Relaxed surfaces of HfHgB (P-3m1)

Miller indices refer to the conventional cell with roughly a = 3.2 Å, c = 10.7 Å. A slab's termination, or an adsorbate's site, needn't be the most stable one. Unless it was free, the lattice is the bulk crystal's, which may come from another functional.

A (10-10) slab (10 B, 10 Hf and 10 Hg atoms), relaxed in r2SCAN:
30
Lattice="3.2 0 0 0 10.5821 0 0 0 27.9327" pbc="T T F"
Hg 0 9.301 7.428
B 0 5.322 7.712
Hf 1.6 6.89 8.33
Hf 1.6 3.801 8.384
Hg 0 1.311 8.943
B 0 5.373 9.45
B 1.6 5.343 10.319
Hg 1.6 9.403 10.263
Hf 0 3.676 11.197
Hf 0 7.003 11.237
Hg 1.6 1.251 11.939
B 1.6 5.332 12.135
B 0 5.3 13.049
Hg 0 9.383 13.111
Hf 1.6 3.623 13.942
Hf 1.6 6.959 13.99
Hg 0 1.199 14.821
B 0 5.282 14.884
B 1.6 5.25 15.798
Hg 1.6 9.331 15.993
Hf 0 3.579 16.695
Hf 0 6.907 16.735
B 1.6 5.239 17.613
Hg 1.6 1.179 17.67
B 0 5.209 18.483
Hg 0 9.271 18.99
Hf 1.6 6.781 19.548
Hf 1.6 3.692 19.602
B 0 5.26 20.221
Hg 0 1.281 20.505

A (21-31) slab (20 B, 20 Hf and 20 Hg atoms), relaxed in r2SCAN with the first 24 atoms held:
60
Lattice="8.4664 0 0 3.0237 10.6338 0 0 0 25.0784" pbc="T T F"
B 8.466 4.772 10.627
Hf 1.814 3.1 10.812
Hg 3.628 0.678 10.924
Hg 8.466 8.821 11.028
Hf 10.281 6.399 11.139
B 3.628 4.727 11.324
B 5.443 4.669 11.669
Hf 7.257 2.997 11.855
Hg 0.605 0.575 11.966
Hg 5.443 8.718 12.07
Hf 7.257 6.296 12.181
B 9.071 4.623 12.367
B 2.419 4.566 12.712
Hf 4.233 2.894 12.897
Hg 6.047 0.472 13.008
Hg 10.885 8.614 13.112
Hf 4.233 6.192 13.224
B 6.047 4.52 13.409
B 7.862 4.463 13.754
Hf 1.209 2.791 13.939
Hg 3.024 0.369 14.051
Hg 7.862 8.511 14.155
Hf 9.676 6.089 14.266
B 3.024 4.417 14.451
B 9.249 5.006 7.633
Hf 2.471 3.498 7.742
Hg 4.164 0.932 7.801
Hg 9.051 9.004 7.826
Hf 2.434 6.546 8.001
B 4.239 5.015 8.327
Hg 1.12 0.916 8.544
Hg 5.983 8.893 8.6
Hf 7.86 3.437 8.679
B 5.989 4.953 8.658
Hf 7.875 6.488 8.918
B 9.732 4.917 9.311
Hg 6.723 0.803 9.625
B 3.044 4.868 9.655
Hg 3.111 8.971 9.698
Hf 4.856 3.187 9.782
Hf 4.853 6.503 10.081
B 6.651 4.834 10.317
B 4.839 4.355 14.761
Hf 6.637 2.686 14.998
Hf 6.635 6.002 15.296
Hg 8.379 0.218 15.381
B 8.446 4.321 15.423
Hg 4.767 8.387 15.453
B 1.759 4.273 15.767
Hf 3.615 2.701 16.161
B 5.501 4.236 16.421
Hf 3.63 5.752 16.4
Hg 5.507 0.296 16.478
Hg 10.37 8.273 16.534
B 7.251 4.175 16.752
Hf 9.056 2.643 17.078
Hg 2.44 0.185 17.253
Hf 9.019 5.691 17.336
Hg 7.327 8.258 17.277
B 2.241 4.183 17.445
